Relaxed crystal structures

CuBe3AlO5 (R3m), relaxed in r2SCAN+U:
{"group": "R3m", "cell": {"a": 2.752, "c": 36.625}, "sites": [["Al", "3a", 0, 0, 0], ["Cu", "3a", 0, 0, 0.8629], ["Be", "3a", 0, 0, 0.7384], ["Be", "3a", 0, 0, 0.1309], ["Be", "3a", 0, 0, 0.2615], ["O", "3a", 0, 0, 0.6938], ["O", "3a", 0, 0, 0.086], ["O", "3a", 0, 0, 0.8113], ["O", "3a", 0, 0, 0.9145], ["O", "3a", 0, 0, 0.3061]]}

Cu2Be5SiO8 (P2/m), relaxed in r2SCAN+U:
{"group": "P2/m", "cell": {"a": 4.656, "b": 2.693, "c": 9.963, "beta": 90.12}, "sites": [["Si", "1a", 0, 0, 0], ["Be", "1e", 0.5, 0.5, 0], ["Cu", "1c", 0, 0, 0.5], ["Cu", "1h", 0.5, 0.5, 0.5], ["O", "2m", 0.3209, 0, 0.0918], ["O", "2n", 0.8446, 0.5, 0.0961], ["Be", "2m", 0.3318, 0, 0.2549], ["Be", "2n", 0.8333, 0.5, 0.2622], ["O", "2m", 0.9993, 0, 0.311], ["O", "2n", 0.4992, 0.5, 0.3086]]}

CuBe3AlO5 (P3m1), relaxed in r2SCAN+U:
{"group": "P3m1", "cell": {"a": 2.753, "c": 12.216}, "sites": [["Al", "1a", 0, 0, 0], ["O", "1c", "2/3", "1/3", 0.0816], ["Be", "1c", "2/3", "1/3", 0.2155], ["O", "1b", "1/3", "2/3", 0.2581], ["Be", "1b", "1/3", "2/3", 0.3923], ["O", "1c", "2/3", "1/3", 0.4356], ["Be", "1c", "2/3", "1/3", 0.5703], ["O", "1b", "1/3", "2/3", 0.6111], ["Cu", "1b", "1/3", "2/3", 0.7659], ["O", "1b", "1/3", "2/3", 0.9193]]}
